Relaxed crystal structures

YPdAu4 (R3m), relaxed in r2SCAN:
{"group": "R3m", "cell": {"a": 5.43, "c": 13.351}, "sites": [["Y", "3a", 0, 0, 0], ["Pd", "3a", 0, 0, 0.3729], ["Au", "3a", 0, 0, 0.7457], ["Au", "9b", 0.1671, 0.8329, 0.2059]]}

GdYNi4 (F-43m), relaxed in r2SCAN:
{"group": "F-43m", "cell": {"a": 7.133}, "sites": [["Y", "4a", 0, 0, 0], ["Gd", "4c", 0.25, 0.25, 0.25], ["Ni", "16e", 0.6251, 0.6251, 0.6251]]}

YCoGa4 (Pmma), relaxed in r2SCAN:
{"group": "Pmma", "cell": {"a": 7.533, "b": 3.957, "c": 6.668}, "sites": [["Y", "2e", 0.25, 0, 0.3769], ["Co", "2e", 0.25, 0, 0.8088], ["Ga", "2a", 0, 0, 0], ["Ga", "2f", 0.25, 0.5, 0.0471], ["Ga", "4j", 0.0703, 0.5, 0.6838]]}

YNi4Tl (F-43m), relaxed in r2SCAN:
{"group": "F-43m", "cell": {"a": 7.025}, "sites": [["Y", "4a", 0, 0, 0], ["Tl", "4c", 0.25, 0.25, 0.25], ["Ni", "16e", 0.6241, 0.6241, 0.6241]]}

YFeGa4 (Pmma), relaxed in r2SCAN:
{"group": "Pmma", "cell": {"a": 7.605, "b": 3.986, "c": 6.724}, "sites": [["Y", "2e", 0.25, 0, 0.3697], ["Fe", "2e", 0.25, 0, 0.8052], ["Ga", "2a", 0, 0, 0], ["Ga", "2f", 0.25, 0.5, 0.0439], ["Ga", "4j", 0.069, 0.5, 0.6816]]}

YFeGa4 (Pmma), no spin, relaxed in r2SCAN:
{"group": "Pmma", "cell": {"a": 7.561, "b": 3.967, "c": 6.683}, "sites": [["Y", "2e", 0.25, 0, 0.3763], ["Fe", "2e", 0.25, 0, 0.8081], ["Ga", "2a", 0, 0, 0], ["Ga", "2f", 0.25, 0.5, 0.0433], ["Ga", "4j", 0.0703, 0.5, 0.6838]]}

YIrGa4 (Pmma), relaxed in r2SCAN:
{"group": "Pmma", "cell": {"a": 7.712, "b": 4.065, "c": 6.841}, "sites": [["Y", "2e", 0.25, 0, 0.3685], ["Ir", "2e", 0.25, 0, 0.7966], ["Ga", "2a", 0, 0, 0], ["Ga", "2f", 0.25, 0.5, 0.0504], ["Ga", "4j", 0.0636, 0.5, 0.676]]}
